Relaxed structures from a DFT study of one added water molecule (whole or as two hydroxyls) in amorphous In-Ga oxide (In:Ga = 2:1)

They can include metastable forms and reference structures, such as a clean host or a free molecule. Learned potentials proposed many of the starting structures, and made any amorphous part.

A periodic cell (Ga24H2In48O109), relaxed in r2SCAN:
183
Lattice="13.2815 0 0 0 13.2815 0 0 0 13.2815" pbc="T T T"
O 9.899 8.388 0.087
Ga 1.72 1.722 0.233
O 8.28 4.919 0.236
Ga 7.076 12.027 0.2
In 8.623 1.526 0.306
O 5.41 3.892 0.264
In 9.966 6.239 0.263
O 3.177 0.604 0.371
In 3.611 11.958 0.459
O 8.772 12.753 0.508
In 12.021 0.767 0.61
In 4.895 1.831 0.556
In 3.238 4.923 0.6
O 6.931 7.664 0.642
In 0.127 11.167 0.617
Ga 12.678 4.166 0.661
O 4.361 6.709 0.731
In 3.274 8.648 0.717
O 0.088 2.393 0.842
O 2.187 10.641 1.087
O 2.852 2.948 1.246
O 5.491 12.071 1.217
O 10.466 1.899 1.347
Ga 6.943 4.288 1.308
O 12.208 6.833 1.282
In 8.453 8.772 1.579
O 7.557 2.587 1.749
O 7.677 10.731 1.749
O 11.773 12.295 1.798
In 11.732 8.736 1.907
O 4.742 9.236 2.002
In 9.577 11.828 2.24
O 9.681 6.863 2.293
In 5.606 7.323 2.412
O 12.179 4.276 2.464
O 2.121 8.141 2.475
O 5.06 1.47 2.628
O 2.636 5.167 2.56
O 13.208 10.261 2.586
O 6.609 5.429 2.706
O 10.078 9.732 2.684
In 5.802 10.792 2.856
In 7.04 1.169 3.221
In 10.755 2.803 3.155
Ga 2.745 3.319 3.169
In 2.004 10.117 3.16
O 8.87 0.234 3.306
H 0.312 3.834 3.431
In 11.43 5.999 3.399
O 7.263 8.204 3.421
Ga 2.634 6.725 3.51
O 2.326 1.433 3.568
Ga 12.352 11.576 3.648
In 8.29 6.264 3.735
O 3.623 11.438 3.677
In 4.001 0.178 3.857
O 9.68 4.605 3.871
O 11.906 7.964 4.01
O 6.223 12.622 4.048
O 12.332 1.657 4.086
O 1.036 3.682 4.094
O 4.386 6.939 4.1
O 10.62 11.669 4.263
Ga 0.773 1.079 4.444
O 4.106 3.725 4.422
O 0.55 12.459 4.357
O 6.978 2.485 4.832
O 1.41 6.609 4.878
O 5.811 10.093 4.854
In 10.484 9.443 4.961
O 10.052 2.201 5.1
In 9.706 0.067 5.187
Ga 7.318 8.896 5.203
O 1.877 9.808 5.224
O 12.263 5.337 5.346
O 9.058 7.763 5.271
O 12.612 10.238 5.302
Ga 5.221 2.572 5.361
In 5.115 5.459 5.356
In 8.581 3.661 5.515
Ga 0.791 4.956 5.456
O 7.259 5.447 5.497
In 0.214 8.272 5.558
O 8.234 10.537 5.558
Ga 6.763 11.784 5.603
O 4.571 0.93 5.718
In 3.852 10.659 5.788
Ga 0.795 11.33 5.937
Ga 11.917 1.872 5.959
O 0.545 1.479 6.241
O 2.466 12.151 6.522
O 11.23 0.275 6.572
O 8.165 12.85 6.584
O 5.225 3.688 6.839
O 6.816 8.142 6.829
O 9.774 5.012 6.909
Ga 11.425 5.862 6.926
O 3.85 5.982 6.936
O 5.442 11.706 6.937
O 1.361 4.321 7.046
In 8.287 6.629 7.044
O 11.932 7.682 6.987
O 10.336 9.976 7.03
O 4.16 9.113 7.086
O 11.725 3.195 7.262
O 1.399 7.963 7.408
Ga 8.917 11.1 7.363
O 8.396 2.815 7.536
Ga 3.2 7.625 7.456
O 0.087 11.887 7.634
In 4.809 0.272 7.744
In 1.475 0.339 7.762
In 3.307 4.06 7.874
O 3.167 1.607 8.109
Ga 10.066 3.395 8.143
In 5.928 9.58 8.17
Ga 10.818 8.799 8.322
In 8.432 0.702 8.482
In 6.586 3.564 8.515
O 9.731 7.291 8.465
O 6.362 1.416 8.581
In 0.095 3.388 8.553
O 12.283 5.553 8.582
O 7.675 10.604 8.61
In 11.627 13.174 8.585
O 7.27 5.636 8.662
O 9.779 12.177 8.697
In 0.116 7.311 8.875
O 0.009 1.248 9.125
O 10.317 1.615 9.053
O 3.755 7.396 9.236
O 12.394 9.136 9.311
O 4.752 4.405 9.43
In 0.393 10.803 9.398
O 2.025 3.498 9.5
In 5.523 6.42 9.494
O 4.836 10.439 9.695
O 9.926 4.137 9.842
O 4.484 13.188 9.883
O 6.539 8.277 9.962
O 1.894 12.806 10.006
In 8.47 7.64 10.096
O 9.703 9.333 10.113
O 2.145 10.073 10.083
Ga 3.412 11.592 10.249
In 2.977 1.548 10.251
O 12.48 12.178 10.348
In 8.671 11.299 10.447
O 7.91 13.248 10.374
O 1.217 6.611 10.491
O 12.67 3.839 10.575
In 11.301 5.528 10.617
O 6.745 3.25 10.682
In 6.195 1.013 10.82
In 2.735 8.184 10.796
In 10.912 2.489 10.932
Ga 0.246 0.361 11.075
In 1.4 4.553 11.166
Ga 5.037 4.043 11.387
O 9.305 6.251 11.375
O 11.941 7.338 11.382
Ga 5.509 10.05 11.358
H 11.101 11.782 11.351
In 8.259 4.399 11.479
O 6.063 5.785 11.492
O 4.495 2.202 11.553
O 1.444 1.84 11.665
O 11.884 0.991 11.833
O 3.367 4.84 11.843
In 10.993 9.235 11.78
O 10.387 11.288 11.821
O 9.138 2.544 11.938
O 4.646 8.513 12.047
O 7.067 10.846 11.978
O 4.042 11.158 11.958
Ga 5.708 7.096 12.716
O 1.872 8.157 12.651
O 11.298 4.732 12.811
O 6.533 0.696 12.922
In 0.116 7.153 12.859
O 0.534 12.987 13.054
O 0.87 5.105 13.179
O 12.551 9.429 13.233

A periodic cell (Ga24H2In48O109), relaxed in HSE06:
183
Lattice="13.2815 0 0 0 13.2815 0 0 0 13.2815" pbc="T T T"
O 9.841 8.354 0.06
Ga 1.734 1.749 0.228
O 8.263 4.9 0.203
Ga 7.072 12.037 0.2
In 8.651 1.522 0.323
O 5.404 3.87 0.274
In 9.912 6.234 0.256
O 3.174 0.616 0.413
In 3.586 11.97 0.447
O 8.762 12.758 0.532
In 12.037 0.769 0.616
In 4.912 1.811 0.551
In 3.276 4.911 0.608
O 6.925 7.671 0.64
In 0.121 11.159 0.638
Ga 12.684 4.186 0.659
O 4.36 6.715 0.725
In 3.266 8.637 0.728
O 0.089 2.405 0.812
O 2.189 10.643 1.093
O 5.471 12.033 1.187
O 2.845 2.958 1.259
Ga 6.945 4.273 1.298
O 12.264 6.873 1.344
O 10.482 1.873 1.388
In 8.446 8.778 1.579
O 7.557 2.57 1.738
O 7.674 10.73 1.757
O 11.773 12.301 1.812
In 11.756 8.749 1.953
O 4.739 9.226 2.004
O 9.69 6.844 2.286
In 9.571 11.825 2.252
In 5.612 7.321 2.406
O 12.185 4.288 2.463
O 2.642 5.176 2.547
O 2.137 8.155 2.49
O 5.079 1.443 2.611
O 13.225 10.274 2.602
O 6.639 5.441 2.672
O 10.082 9.732 2.662
In 5.789 10.794 2.847
In 7.047 1.171 3.233
In 10.785 2.818 3.169
Ga 2.747 3.333 3.177
In 2.024 10.124 3.167
O 8.851 0.204 3.329
H 0.326 3.853 3.447
In 11.438 6.007 3.396
O 7.266 8.196 3.414
Ga 2.636 6.724 3.51
O 2.336 1.448 3.601
In 8.296 6.264 3.729
O 3.616 11.457 3.691
Ga 12.35 11.58 3.656
In 4.01 0.19 3.858
O 9.689 4.608 3.879
O 11.892 7.968 4.034
O 6.218 12.622 4.039
O 12.357 1.7 4.112
O 1.051 3.715 4.103
O 4.395 6.911 4.084
O 10.618 11.655 4.269
O 4.13 3.737 4.405
O 0.53 12.473 4.376
Ga 0.784 1.084 4.47
O 6.981 2.495 4.827
O 5.803 10.099 4.839
O 1.406 6.619 4.873
In 10.487 9.432 4.971
O 10.053 2.196 5.088
In 9.714 0.064 5.189
Ga 7.308 8.9 5.194
O 1.883 9.822 5.222
O 9.049 7.766 5.259
O 12.62 10.232 5.309
Ga 5.225 2.586 5.356
O 12.264 5.35 5.354
In 5.111 5.465 5.372
In 8.589 3.659 5.511
Ga 0.788 4.973 5.472
O 7.255 5.441 5.479
In 0.221 8.279 5.564
O 8.214 10.537 5.567
Ga 6.753 11.784 5.594
O 4.576 0.947 5.71
In 3.852 10.67 5.804
Ga 0.795 11.334 5.94
Ga 11.924 1.875 5.974
O 0.547 1.469 6.263
O 2.456 12.146 6.537
O 11.227 0.283 6.571
O 8.175 12.848 6.579
O 5.205 3.689 6.841
O 6.812 8.14 6.813
O 9.772 5.011 6.911
Ga 11.42 5.862 6.936
O 3.847 5.986 6.942
O 5.432 11.736 6.92
In 8.269 6.624 7.026
O 11.941 7.678 6.987
O 10.325 9.968 7.022
O 1.355 4.325 7.06
O 4.172 9.124 7.095
O 11.728 3.194 7.279
O 1.411 7.955 7.399
Ga 8.907 11.094 7.356
O 8.398 2.816 7.531
Ga 3.213 7.635 7.472
O 0.082 11.88 7.639
In 4.806 0.292 7.733
In 1.469 0.328 7.779
In 3.298 4.07 7.885
O 3.155 1.603 8.117
Ga 10.061 3.397 8.141
In 5.938 9.547 8.194
Ga 10.819 8.794 8.312
O 9.705 7.306 8.429
In 8.429 0.696 8.466
In 6.577 3.557 8.504
O 6.364 1.42 8.572
In 0.096 3.378 8.568
O 7.242 5.61 8.617
O 12.267 5.571 8.602
O 7.673 10.594 8.607
In 11.623 13.164 8.576
O 9.777 12.169 8.687
In 0.118 7.312 8.851
O 10.306 1.6 9.042
O 13.274 1.244 9.125
O 3.777 7.41 9.248
O 12.401 9.127 9.286
O 4.747 4.396 9.43
In 0.381 10.798 9.394
O 2.017 3.507 9.512
In 5.528 6.401 9.496
O 4.845 10.437 9.703
O 9.957 4.115 9.853
O 6.564 8.229 9.92
O 4.483 13.192 9.863
O 1.895 12.797 9.968
In 8.488 7.627 10.081
O 9.711 9.311 10.118
O 2.138 10.074 10.061
In 2.982 1.547 10.246
Ga 3.407 11.596 10.216
O 12.479 12.175 10.339
O 7.895 13.236 10.342
O 1.243 6.637 10.446
In 8.664 11.293 10.426
O 12.68 3.842 10.587
O 6.755 3.257 10.675
In 11.319 5.518 10.65
In 6.195 1.003 10.808
In 2.734 8.205 10.79
In 10.924 2.453 10.901
Ga 0.243 0.343 11.083
In 1.407 4.616 11.146
O 9.3 6.223 11.345
H 11.09 11.754 11.332
Ga 5.037 4.036 11.38
O 11.951 7.337 11.411
Ga 5.478 10.103 11.388
O 4.51 2.189 11.536
In 8.293 4.357 11.464
O 6.017 5.793 11.495
O 1.465 1.773 11.662
O 11.895 0.994 11.845
In 10.964 9.214 11.807
O 10.37 11.268 11.792
O 3.356 4.793 11.864
O 4.01 11.199 11.941
O 9.18 2.527 11.958
O 7.055 10.867 11.973
O 4.647 8.544 12.052
O 1.873 8.156 12.648
Ga 5.702 7.117 12.711
O 11.29 4.781 12.842
O 6.532 0.686 12.909
In 0.108 7.176 12.9
O 0.512 12.955 13.059
O 0.849 5.13 13.153
O 12.512 9.443 13.262

A periodic cell (Ga24H2In48O109), relaxed in r2SCAN:
183
Lattice="13.2815 0 0 0 13.2815 0 0 0 13.2815" pbc="T T T"
O 9.925 8.392 0.146
O 3.218 0.613 0.236
Ga 1.741 1.722 0.24
Ga 7.085 12.021 0.202
In 8.634 1.518 0.334
O 5.451 3.893 0.255
O 8.322 4.914 0.251
In 10.021 6.223 0.293
O 8.904 12.677 0.373
In 3.621 11.971 0.465
In 12.054 0.857 0.633
In 4.906 1.845 0.563
In 3.23 4.914 0.61
O 6.93 7.664 0.636
In 0.164 11.232 0.61
Ga 12.688 4.204 0.662
O 4.338 6.709 0.734
In 3.25 8.658 0.735
O 0.117 2.444 0.852
O 12.219 6.878 1.131
O 2.187 10.677 1.114
O 2.899 2.93 1.24
O 5.501 12.058 1.214
Ga 6.972 4.292 1.316
O 10.443 1.87 1.395
In 8.451 8.759 1.6
O 7.694 10.758 1.726
O 7.568 2.585 1.773
O 11.774 12.362 1.758
In 11.764 8.749 1.862
O 4.768 9.235 1.964
O 11.977 4.349 2.343
O 9.695 6.859 2.307
In 9.585 11.807 2.254
In 5.604 7.323 2.41
O 2.108 8.159 2.49
O 5.062 1.414 2.605
O 2.596 5.157 2.558
O 13.178 10.337 2.583
O 6.628 5.443 2.702
O 10.092 9.733 2.681
In 5.789 10.787 2.867
In 7.017 1.168 3.239
In 10.763 2.843 3.179
Ga 2.754 3.317 3.181
In 1.957 10.145 3.182
O 8.825 0.187 3.268
In 11.426 5.997 3.433
O 7.266 8.22 3.41
O 2.34 1.355 3.454
Ga 2.618 6.718 3.502
Ga 12.39 11.787 3.557
O 3.627 11.407 3.685
In 8.295 6.276 3.755
In 3.979 0.153 3.864
O 9.66 4.621 3.933
O 11.967 7.952 3.927
O 12.299 1.67 4.117
O 4.375 6.932 4.083
O 6.197 12.616 4.059
O 10.682 11.707 4.237
O 1.24 3.451 4.283
O 4.221 3.723 4.341
O 0.537 12.515 4.425
Ga 0.837 1.515 4.48
O 6.979 2.44 4.878
O 1.409 6.538 4.873
In 10.57 9.456 4.889
O 5.808 10.08 4.862
O 10.002 2.183 5.093
In 9.672 0.058 5.162
Ga 7.348 8.911 5.2
O 1.886 9.778 5.225
O 12.284 5.213 5.294
In 5.116 5.451 5.337
O 9.072 7.79 5.262
Ga 5.213 2.554 5.374
Ga 0.829 4.828 5.387
O 12.632 10.131 5.4
In 8.556 3.665 5.533
O 7.253 5.454 5.512
In 0.265 8.218 5.547
O 8.233 10.573 5.522
Ga 6.732 11.775 5.61
O 4.525 0.925 5.726
In 3.821 10.636 5.794
Ga 0.736 11.331 5.923
Ga 11.857 1.858 5.977
O 0.488 1.546 6.323
O 11.149 0.284 6.602
O 2.42 12.083 6.59
O 8.14 12.857 6.578
O 11.885 7.57 6.821
O 6.819 8.149 6.813
O 5.19 3.67 6.851
O 9.761 5.026 6.945
Ga 11.481 5.719 6.879
O 3.872 5.982 6.936
O 10.348 10.002 6.95
O 5.411 11.692 6.943
O 1.327 4.407 7.106
In 8.295 6.651 7.06
O 4.13 9.087 7.094
O 11.683 3.22 7.275
Ga 8.918 11.09 7.321
O 1.369 7.904 7.444
Ga 3.176 7.598 7.467
O 8.374 2.814 7.551
O 0.021 11.911 7.659
In 1.439 0.317 7.756
In 4.782 0.252 7.754
In 3.289 4.092 7.88
Ga 10.942 8.691 8.026
O 3.133 1.546 8.124
Ga 10.032 3.397 8.173
In 5.889 9.556 8.158
In 8.413 0.71 8.454
In 0.107 3.339 8.523
In 6.563 3.566 8.519
O 9.676 7.441 8.494
O 7.651 10.569 8.536
O 6.335 1.408 8.588
O 12.251 5.586 8.596
In 11.588 13.153 8.599
O 7.262 5.636 8.654
O 9.738 12.15 8.697
In 0.147 7.262 8.967
O 10.293 1.609 9.072
O 13.255 1.213 9.163
O 12.355 9.099 9.182
O 3.716 7.358 9.253
O 4.746 4.407 9.44
In 0.329 10.779 9.386
O 2.036 3.455 9.485
In 5.52 6.42 9.495
O 4.805 10.426 9.699
O 9.897 4.14 9.865
O 4.468 13.16 9.912
O 6.51 8.285 9.954
O 2.103 10.069 10.043
O 1.856 12.82 10.092
In 8.457 7.699 10.151
In 2.982 1.524 10.27
Ga 3.372 11.581 10.268
O 9.518 9.448 10.44
In 8.506 11.29 10.365
O 12.424 12.139 10.403
O 7.897 13.263 10.365
O 12.658 3.817 10.528
In 11.285 5.533 10.607
O 1.221 6.566 10.605
O 6.761 3.255 10.684
In 6.195 1.025 10.83
In 2.746 8.209 10.812
In 10.917 2.495 10.939
Ga 0.245 0.37 11.072
In 1.4 4.409 11.201
O 11.966 7.382 11.287
Ga 5.051 4.044 11.395
O 9.314 6.277 11.388
Ga 5.465 10.035 11.366
H 11.119 12.002 11.373
O 4.524 2.194 11.546
In 8.271 4.407 11.493
O 6.069 5.788 11.495
O 1.44 1.932 11.673
O 11.87 0.973 11.846
In 10.972 9.204 11.823
O 10.339 11.56 11.845
O 3.369 4.798 11.855
O 9.149 2.538 11.963
O 4.63 8.489 12.046
O 7.009 10.872 11.968
O 3.973 11.096 11.975
O 1.826 8.284 12.646
H 9.901 12.116 12.575
O 11.333 4.742 12.74
In 0.172 7.094 12.735
Ga 5.697 7.084 12.727
O 6.595 0.678 12.957
O 0.572 13.07 13.073
O 0.9 5.085 13.18
O 12.485 9.581 13.189

A periodic cell (Ga24H2In48O109), relaxed in HSE06:
183
Lattice="13.2815 0 0 0 13.2815 0 0 0 13.2815" pbc="T T T"
Ga 1.799 1.867 0.244
O 5.538 3.84 0.207
O 8.368 4.873 0.238
O 9.913 8.371 0.174
Ga 7.058 12.042 0.215
In 10.017 6.204 0.3
O 3.186 0.68 0.407
In 8.68 1.498 0.352
O 8.893 12.667 0.384
In 3.539 12.026 0.458
In 12.12 0.821 0.614
In 4.943 1.847 0.575
In 3.109 5.037 0.596
O 6.946 7.634 0.62
In 0.123 11.134 0.564
Ga 12.678 4.231 0.652
O 4.322 6.741 0.731
O 0.134 2.457 0.828
In 3.22 8.704 0.845
O 12.212 6.853 1.076
O 2.93 3.055 1.25
O 2.158 10.707 1.158
O 5.438 12.039 1.178
Ga 7.013 4.265 1.298
O 10.503 1.816 1.404
In 8.405 8.776 1.591
O 7.661 10.772 1.729
O 11.769 12.33 1.722
O 7.619 2.562 1.782
In 11.684 8.671 1.853
O 4.846 9.213 1.927
O 11.979 4.344 2.342
O 9.725 6.824 2.314
In 9.56 11.795 2.254
In 5.624 7.294 2.398
O 13.083 10.219 2.497
O 5.087 1.429 2.614
O 2.615 5.271 2.574
O 2.145 8.283 2.613
O 6.677 5.438 2.659
O 10.053 9.717 2.678
In 5.731 10.814 2.859
In 10.785 2.821 3.165
Ga 2.837 3.435 3.18
O 8.823 0.163 3.286
In 7.033 1.169 3.256
In 1.838 10.306 3.257
O 7.275 8.196 3.403
O 2.38 1.478 3.507
In 11.415 5.954 3.475
Ga 12.361 11.693 3.478
Ga 2.657 6.811 3.56
In 8.308 6.267 3.747
O 3.619 11.451 3.703
In 3.968 0.195 3.869
O 9.678 4.601 3.947
O 11.944 7.904 3.923
O 6.194 12.623 4.047
O 12.372 1.737 4.124
O 4.43 6.94 4.101
O 10.688 11.688 4.219
O 0.652 12.189 4.238
O 1.313 3.619 4.287
O 4.287 3.792 4.34
Ga 0.898 1.796 4.499
O 5.782 10.086 4.845
O 7.003 2.449 4.878
O 1.455 6.597 4.933
In 10.567 9.404 4.88
O 10.031 2.157 5.071
In 9.689 0.032 5.162
Ga 7.321 8.911 5.182
O 12.314 5.232 5.337
O 9.062 7.778 5.255
O 1.889 9.758 5.275
Ga 5.241 2.593 5.367
In 5.136 5.496 5.401
O 12.607 10.066 5.42
In 8.584 3.649 5.535
Ga 0.86 4.919 5.458
O 7.268 5.441 5.497
O 8.192 10.569 5.526
In 0.26 8.209 5.577
Ga 6.71 11.772 5.595
O 4.538 0.972 5.713
In 3.818 10.635 5.81
Ga 0.736 11.274 5.919
Ga 11.875 1.845 5.973
O 0.516 1.544 6.296
O 11.182 0.264 6.578
O 2.405 12.088 6.574
O 8.155 12.854 6.567
O 11.87 7.56 6.819
O 6.799 8.135 6.783
O 5.19 3.684 6.862
Ga 11.474 5.72 6.909
O 10.311 9.987 6.924
O 5.389 11.732 6.918
O 9.765 5.014 6.956
O 3.866 5.996 6.977
In 8.276 6.645 7.045
O 1.344 4.383 7.137
O 4.122 9.097 7.133
O 11.696 3.197 7.283
Ga 8.89 11.079 7.309
O 8.386 2.799 7.545
Ga 3.161 7.612 7.522
O 1.349 7.886 7.493
O 0.023 11.884 7.631
In 1.441 0.299 7.738
In 4.782 0.283 7.735
In 3.303 4.089 7.907
Ga 10.926 8.686 7.994
O 3.121 1.548 8.12
Ga 10.04 3.374 8.169
In 5.888 9.51 8.19
In 8.407 0.695 8.441
In 0.118 3.302 8.535
In 6.568 3.558 8.526
O 9.642 7.46 8.467
O 7.622 10.573 8.528
O 6.34 1.415 8.583
O 7.232 5.608 8.613
O 12.244 5.606 8.619
In 11.584 13.135 8.581
O 9.728 12.133 8.683
In 0.115 7.283 9.012
O 13.258 1.197 9.12
O 10.292 1.578 9.059
O 12.32 9.109 9.166
O 3.705 7.35 9.3
In 0.312 10.769 9.363
O 2.037 3.457 9.505
O 4.747 4.376 9.462
In 5.501 6.378 9.502
O 4.796 10.424 9.722
O 9.923 4.095 9.871
O 6.516 8.21 9.87
O 4.462 13.171 9.882
O 1.852 12.814 10.042
In 8.444 7.653 10.134
O 2.075 10.07 10.052
Ga 3.354 11.597 10.229
In 2.985 1.531 10.256
In 8.476 11.282 10.349
O 7.873 13.249 10.334
O 12.416 12.134 10.357
O 12.679 3.809 10.525
O 9.431 9.423 10.503
In 11.287 5.495 10.621
O 1.219 6.617 10.632
O 6.778 3.261 10.69
In 6.194 1.021 10.827
In 2.775 8.254 10.849
In 10.936 2.449 10.916
Ga 0.267 0.311 11.087
In 1.406 4.486 11.164
O 11.949 7.362 11.242
O 9.307 6.243 11.366
Ga 5.409 10.135 11.423
H 11.099 11.994 11.359
O 4.531 2.167 11.547
Ga 5.071 4.032 11.452
In 8.315 4.35 11.503
O 6.013 5.811 11.507
O 1.469 1.86 11.682
O 11.906 0.97 11.841
In 10.922 9.152 11.815
O 10.327 11.555 11.826
O 3.356 4.751 11.882
O 9.19 2.492 11.971
O 6.981 10.916 11.97
O 3.912 11.182 11.965
O 4.643 8.554 12.053
H 9.902 12.103 12.556
O 11.322 4.731 12.734
Ga 5.672 7.128 12.722
In 0.153 7.165 12.71
O 1.883 8.242 12.699
O 6.599 0.677 12.96
O 0.534 12.932 13.001
O 12.485 9.486 13.106
O 0.886 5.117 13.157

A periodic cell (Ga24In48O108), relaxed in r2SCAN:
180
Lattice="13.2815 0 0 0 13.2815 0 0 0 13.2815" pbc="T T T"
O 9.984 8.382 0.089
O 3.234 0.6 0.16
Ga 1.73 1.686 0.194
O 5.446 3.903 0.243
O 8.307 4.963 0.195
Ga 7.099 12.026 0.163
In 8.627 1.507 0.268
In 10.037 6.222 0.263
O 8.865 12.686 0.34
In 3.665 11.963 0.398
In 4.904 1.845 0.523
In 12.02 0.858 0.564
Ga 12.691 4.168 0.63
In 3.301 4.877 0.585
O 6.947 7.7 0.593
In 0.207 11.287 0.594
O 4.364 6.705 0.711
In 3.269 8.655 0.677
O 0.11 2.42 0.825
O 12.261 6.9 1.102
O 2.215 10.688 1.067
O 2.895 2.899 1.205
O 5.525 12.072 1.182
Ga 6.987 4.299 1.282
O 10.432 1.882 1.352
In 8.496 8.76 1.552
O 7.589 2.596 1.727
O 7.705 10.735 1.689
O 11.795 12.384 1.723
In 11.807 8.776 1.823
O 4.762 9.244 1.935
In 9.592 11.828 2.179
O 11.963 4.352 2.299
O 9.706 6.868 2.272
In 5.627 7.343 2.378
O 2.116 8.146 2.427
O 2.606 5.143 2.51
O 5.077 1.422 2.566
O 10.124 9.753 2.625
O 13.214 10.368 2.553
O 6.652 5.458 2.667
In 5.816 10.788 2.823
In 10.758 2.841 3.145
Ga 2.75 3.304 3.145
In 1.995 10.129 3.126
O 8.841 0.191 3.243
In 7.037 1.183 3.197
O 2.345 1.349 3.436
In 11.444 6.01 3.39
Ga 2.631 6.709 3.447
O 7.29 8.229 3.38
Ga 12.403 11.816 3.513
O 3.644 11.412 3.643
In 8.311 6.294 3.735
In 3.996 0.159 3.821
O 9.672 4.637 3.908
O 11.983 7.965 3.881
O 4.384 6.935 4.035
O 6.214 12.624 4.015
O 12.289 1.672 4.097
O 1.235 3.447 4.243
O 10.697 11.714 4.194
O 4.22 3.724 4.302
O 0.53 12.549 4.408
Ga 0.83 1.501 4.453
O 6.982 2.463 4.836
O 1.421 6.539 4.821
In 10.59 9.482 4.841
O 5.826 10.089 4.822
In 9.694 0.059 5.128
O 9.998 2.196 5.071
O 12.298 5.227 5.249
O 9.086 7.819 5.249
Ga 7.363 8.92 5.17
O 1.9 9.776 5.17
Ga 5.215 2.56 5.336
Ga 0.842 4.83 5.343
In 5.126 5.457 5.293
O 12.651 10.126 5.364
In 8.556 3.69 5.498
O 7.264 5.484 5.493
In 0.283 8.217 5.502
O 8.244 10.583 5.502
Ga 6.748 11.789 5.565
O 4.551 0.92 5.688
In 3.831 10.65 5.735
Ga 0.748 11.329 5.876
Ga 11.851 1.868 5.96
O 0.484 1.567 6.302
O 2.435 12.087 6.532
O 8.15 12.868 6.546
O 11.141 0.298 6.602
O 5.18 3.683 6.81
Ga 11.507 5.722 6.838
O 11.879 7.581 6.758
O 6.823 8.168 6.792
O 9.771 5.075 6.933
O 3.854 5.998 6.87
O 10.392 10.061 6.906
O 5.437 11.688 6.912
O 4.13 9.099 7.028
O 1.32 4.425 7.072
In 8.318 6.693 7.067
O 11.686 3.258 7.236
Ga 8.932 11.105 7.29
Ga 3.185 7.614 7.425
O 1.371 7.905 7.42
O 8.379 2.852 7.513
O 0.038 11.899 7.61
In 1.438 0.306 7.707
In 4.789 0.25 7.718
In 3.289 4.138 7.845
Ga 10.988 8.723 7.948
O 3.132 1.514 8.086
Ga 10.037 3.433 8.139
In 5.88 9.591 8.088
In 8.425 0.76 8.393
O 6.339 1.427 8.536
In 0.122 3.314 8.477
In 6.555 3.593 8.47
O 9.645 7.6 8.516
O 7.685 10.522 8.512
O 12.237 5.627 8.57
O 7.265 5.65 8.61
In 11.586 13.129 8.605
O 9.707 12.176 8.684
O 10.304 1.636 9.022
In 0.17 7.261 8.965
O 13.267 1.199 9.124
O 3.787 7.413 9.2
O 12.351 9.096 9.175
In 0.357 10.778 9.349
O 2.054 3.445 9.432
O 4.751 4.464 9.393
In 5.577 6.47 9.482
O 4.83 10.445 9.641
O 9.883 4.165 9.833
O 4.492 13.159 9.886
O 6.546 8.362 10.022
O 2.131 10.047 9.983
O 1.88 12.809 10.077
In 2.978 1.503 10.229
In 8.524 7.898 10.225
Ga 3.392 11.571 10.238
O 7.924 0.073 10.336
In 8.398 11.379 10.308
O 12.447 12.108 10.358
O 12.658 3.812 10.471
O 6.759 3.282 10.63
In 11.296 5.526 10.572
O 1.286 6.527 10.557
O 9.557 9.688 10.639
In 6.185 1.066 10.787
In 2.756 8.184 10.771
In 10.897 2.499 10.898
Ga 0.227 0.34 11.024
In 1.417 4.342 11.178
O 12.071 7.347 11.242
Ga 5.04 4.063 11.323
O 9.346 6.345 11.337
Ga 5.491 9.97 11.29
In 8.26 4.464 11.435
O 4.511 2.226 11.49
O 6.097 5.788 11.465
O 1.445 1.96 11.632
O 11.877 0.991 11.787
O 3.378 4.82 11.822
In 11.12 9.13 11.769
O 9.145 2.597 11.939
O 6.982 10.901 11.91
O 3.985 11.035 11.93
O 4.627 8.454 12.008
O 1.82 8.293 12.603
O 11.353 4.76 12.704
In 0.243 7.011 12.728
Ga 5.719 7.074 12.706
O 6.571 0.706 12.897
O 0.591 13.114 13.033
O 0.916 5.026 13.151
O 12.488 9.672 13.172
